Relaxed structures: CdIn4P4S

Biaxial strain was applied to CdIn4P4S in the (0001) plane. Positive strain is tensile. Indices refer to the conventional cell of the ordered crystal (R3m). The atoms and the rest of the lattice relaxed, so that the only stress is the imposed one.

CdIn4P4S (R3m), relaxed in PBEsol (VASP):
{"group": "R3m", "cell": {"a": 4.151, "c": 50.889}, "sites": [["Cd", "3a", 0, 0, 0.9998], ["In", "3a", 0, 0, 0.1988], ["In", "3a", 0, 0, 0.3987], ["In", "3a", 0, 0, 0.5985], ["In", "3a", 0, 0, 0.7987], ["P", "3a", 0, 0, 0.049], ["P", "3a", 0, 0, 0.2492], ["P", "3a", 0, 0, 0.449], ["P", "3a", 0, 0, 0.8491], ["S", "3a", 0, 0, 0.6476]]}

CdIn4P4S (R3m), -1% biaxial strain in the (0001) plane, relaxed in HSE06 (VASP):
{"group": "R3m", "cell": {"a": 4.127, "c": 51.481}, "sites": [["Cd", "3a", 0, 0, 0.0002], ["In", "3a", 0, 0, 0.1989], ["In", "3a", 0, 0, 0.3991], ["In", "3a", 0, 0, 0.5984], ["In", "3a", 0, 0, 0.799], ["P", "3a", 0, 0, 0.0491], ["P", "3a", 0, 0, 0.2488], ["P", "3a", 0, 0, 0.449], ["P", "3a", 0, 0, 0.8489], ["S", "3a", 0, 0, 0.647]]}

CdIn4P4S (R3m), -1% biaxial strain in the (0001) plane, relaxed in PBEsol (VASP):
{"group": "R3m", "cell": {"a": 4.11, "c": 51.226}, "sites": [["Cd", "3a", 0, 0, 0.0001], ["In", "3a", 0, 0, 0.199], ["In", "3a", 0, 0, 0.3989], ["In", "3a", 0, 0, 0.5987], ["In", "3a", 0, 0, 0.7989], ["P", "3a", 0, 0, 0.0488], ["P", "3a", 0, 0, 0.2489], ["P", "3a", 0, 0, 0.4488], ["P", "3a", 0, 0, 0.8489], ["S", "3a", 0, 0, 0.6474]]}

CdIn4P4S (R3m), -1% biaxial strain in the (0001) plane, relaxed in r2SCAN (VASP):
{"group": "R3m", "cell": {"a": 4.13, "c": 51.514}, "sites": [["Cd", "3a", 0, 0, 0.9997], ["In", "3a", 0, 0, 0.2011], ["In", "3a", 0, 0, 0.4015], ["In", "3a", 0, 0, 0.601], ["In", "3a", 0, 0, 0.8011], ["P", "3a", 0, 0, 0.1511], ["P", "3a", 0, 0, 0.551], ["P", "3a", 0, 0, 0.7512], ["P", "3a", 0, 0, 0.951], ["S", "3a", 0, 0, 0.3529]]}

CdIn4P4S (R3m), +1% biaxial strain in the (0001) plane, relaxed in HSE06 (VASP):
{"group": "R3m", "cell": {"a": 4.21, "c": 50.835}, "sites": [["Cd", "3a", 0, 0, 0.0002], ["In", "3a", 0, 0, 0.2014], ["In", "3a", 0, 0, 0.4019], ["In", "3a", 0, 0, 0.6013], ["In", "3a", 0, 0, 0.8015], ["P", "3a", 0, 0, 0.1507], ["P", "3a", 0, 0, 0.5506], ["P", "3a", 0, 0, 0.7508], ["P", "3a", 0, 0, 0.9505], ["S", "3a", 0, 0, 0.3526]]}

CdIn4P4S (R3m), +1% biaxial strain in the (0001) plane, relaxed in PBEsol (VASP):
{"group": "R3m", "cell": {"a": 4.193, "c": 50.564}, "sites": [["Cd", "3a", 0, 0, 0.9996], ["In", "3a", 0, 0, 0.1986], ["In", "3a", 0, 0, 0.3985], ["In", "3a", 0, 0, 0.5984], ["In", "3a", 0, 0, 0.7985], ["P", "3a", 0, 0, 0.0491], ["P", "3a", 0, 0, 0.2494], ["P", "3a", 0, 0, 0.4492], ["P", "3a", 0, 0, 0.8493], ["S", "3a", 0, 0, 0.6478]]}

CdIn4P4S (R3m), +1% biaxial strain in the (0001) plane, relaxed in r2SCAN (VASP):
{"group": "R3m", "cell": {"a": 4.213, "c": 50.876}, "sites": [["Cd", "3a", 0, 0, 0.9998], ["In", "3a", 0, 0, 0.1986], ["In", "3a", 0, 0, 0.3986], ["In", "3a", 0, 0, 0.5982], ["In", "3a", 0, 0, 0.7986], ["P", "3a", 0, 0, 0.0493], ["P", "3a", 0, 0, 0.2493], ["P", "3a", 0, 0, 0.4493], ["P", "3a", 0, 0, 0.8492], ["S", "3a", 0, 0, 0.6475]]}

CdIn4P4S (R3m), +2% biaxial strain in the (0001) plane, relaxed in HSE06 (VASP):
{"group": "R3m", "cell": {"a": 4.252, "c": 50.558}, "sites": [["Cd", "3a", 0, 0, 0.0004], ["In", "3a", 0, 0, 0.2016], ["In", "3a", 0, 0, 0.402], ["In", "3a", 0, 0, 0.6015], ["In", "3a", 0, 0, 0.8016], ["P", "3a", 0, 0, 0.1506], ["P", "3a", 0, 0, 0.5505], ["P", "3a", 0, 0, 0.7506], ["P", "3a", 0, 0, 0.9504], ["S", "3a", 0, 0, 0.3525]]}

CdIn4P4S (R3m), +2% biaxial strain in the (0001) plane, relaxed in PBEsol (VASP):
{"group": "R3m", "cell": {"a": 4.234, "c": 50.248}, "sites": [["Cd", "3a", 0, 0, 0.0006], ["In", "3a", 0, 0, 0.2017], ["In", "3a", 0, 0, 0.4018], ["In", "3a", 0, 0, 0.6017], ["In", "3a", 0, 0, 0.8015], ["P", "3a", 0, 0, 0.1506], ["P", "3a", 0, 0, 0.5506], ["P", "3a", 0, 0, 0.7504], ["P", "3a", 0, 0, 0.9507], ["S", "3a", 0, 0, 0.352]]}

CdIn4P4S (R3m), +2% biaxial strain in the (0001) plane, relaxed in r2SCAN (VASP):
{"group": "R3m", "cell": {"a": 4.255, "c": 50.571}, "sites": [["Cd", "3a", 0, 0, 0.0004], ["In", "3a", 0, 0, 0.2016], ["In", "3a", 0, 0, 0.4019], ["In", "3a", 0, 0, 0.6016], ["In", "3a", 0, 0, 0.8016], ["P", "3a", 0, 0, 0.1506], ["P", "3a", 0, 0, 0.5506], ["P", "3a", 0, 0, 0.7505], ["P", "3a", 0, 0, 0.9505], ["S", "3a", 0, 0, 0.3523]]}

CdIn4P4S (R3m), +2% biaxial strain in the (0001) plane, other dimensions held, relaxed in HSE06 (VASP):
{"group": "R3m", "cell": {"a": 4.252, "c": 51.172}, "sites": [["Cd", "3a", 0, 0, 0.0002], ["In", "3a", 0, 0, 0.2014], ["In", "3a", 0, 0, 0.4019], ["In", "3a", 0, 0, 0.6013], ["In", "3a", 0, 0, 0.8015], ["P", "3a", 0, 0, 0.1507], ["P", "3a", 0, 0, 0.5506], ["P", "3a", 0, 0, 0.7508], ["P", "3a", 0, 0, 0.9505], ["S", "3a", 0, 0, 0.3527]]}

CdIn4P4S (R3m), +2% biaxial strain in the (0001) plane, other dimensions held, relaxed in PBEsol (VASP):
{"group": "R3m", "cell": {"a": 4.234, "c": 50.888}, "sites": [["Cd", "3a", 0, 0, 0.0004], ["In", "3a", 0, 0, 0.2015], ["In", "3a", 0, 0, 0.4016], ["In", "3a", 0, 0, 0.6016], ["In", "3a", 0, 0, 0.8014], ["P", "3a", 0, 0, 0.1507], ["P", "3a", 0, 0, 0.5508], ["P", "3a", 0, 0, 0.7506], ["P", "3a", 0, 0, 0.9508], ["S", "3a", 0, 0, 0.3522]]}

CdIn4P4S (R3m), +2% biaxial strain in the (0001) plane, other dimensions held, relaxed in r2SCAN (VASP):
{"group": "R3m", "cell": {"a": 4.255, "c": 51.194}, "sites": [["Cd", "3a", 0, 0, 0.0002], ["In", "3a", 0, 0, 0.2014], ["In", "3a", 0, 0, 0.4018], ["In", "3a", 0, 0, 0.6014], ["In", "3a", 0, 0, 0.8015], ["P", "3a", 0, 0, 0.1507], ["P", "3a", 0, 0, 0.5507], ["P", "3a", 0, 0, 0.7507], ["P", "3a", 0, 0, 0.9506], ["S", "3a", 0, 0, 0.3525]]}
